Relaxed crystal structures

La3Te4 (I-43d), relaxed in PBEsol:
{"group": "I-43d", "cell": {"a": 9.523}, "sites": [["La", "12a", 0.375, 0, 0.25], ["Te", "16c", 0.0773, 0.0773, 0.0773]]}

Y3Te4 (Pbam), relaxed in r2SCAN:
{"group": "Pbam", "cell": {"a": 7.281, "b": 15.039, "c": 4.369}, "sites": [["Y", "2a", 0, 0, 0], ["Y", "4h", 0.0121, 0.2508, 0.5], ["Te", "4g", 0.2404, 0.6649, 0], ["Te", "4h", 0.2371, 0.915, 0.5]]}

Lu3S4 (I4/mmm), relaxed in r2SCAN:
{"group": "I4/mmm", "cell": {"a": 5.356, "c": 10.643}, "sites": [["Lu", "2a", 0, 0, 0], ["Lu", "4d", 0, 0.5, 0.25], ["S", "4c", 0, 0.5, 0], ["S", "4e", 0, 0, 0.2503]]}

Y3Te4 (Cmmm), relaxed in r2SCAN:
{"group": "Cmmm", "cell": {"a": 8.762, "b": 12.158, "c": 4.343}, "sites": [["Y", "2a", 0, 0, 0], ["Y", "4f", 0.25, 0.25, 0.5], ["Te", "4h", 0.2506, 0, 0.5], ["Te", "4i", 0, 0.2569, 0]]}

La3S4 (I4/mmm), relaxed in r2SCAN:
{"group": "I4/mmm", "cell": {"a": 5.857, "c": 11.711}, "sites": [["La", "2a", 0, 0, 0], ["La", "4d", 0, 0.5, 0.25], ["S", "4c", 0, 0.5, 0], ["S", "4e", 0, 0, 0.2453]]}
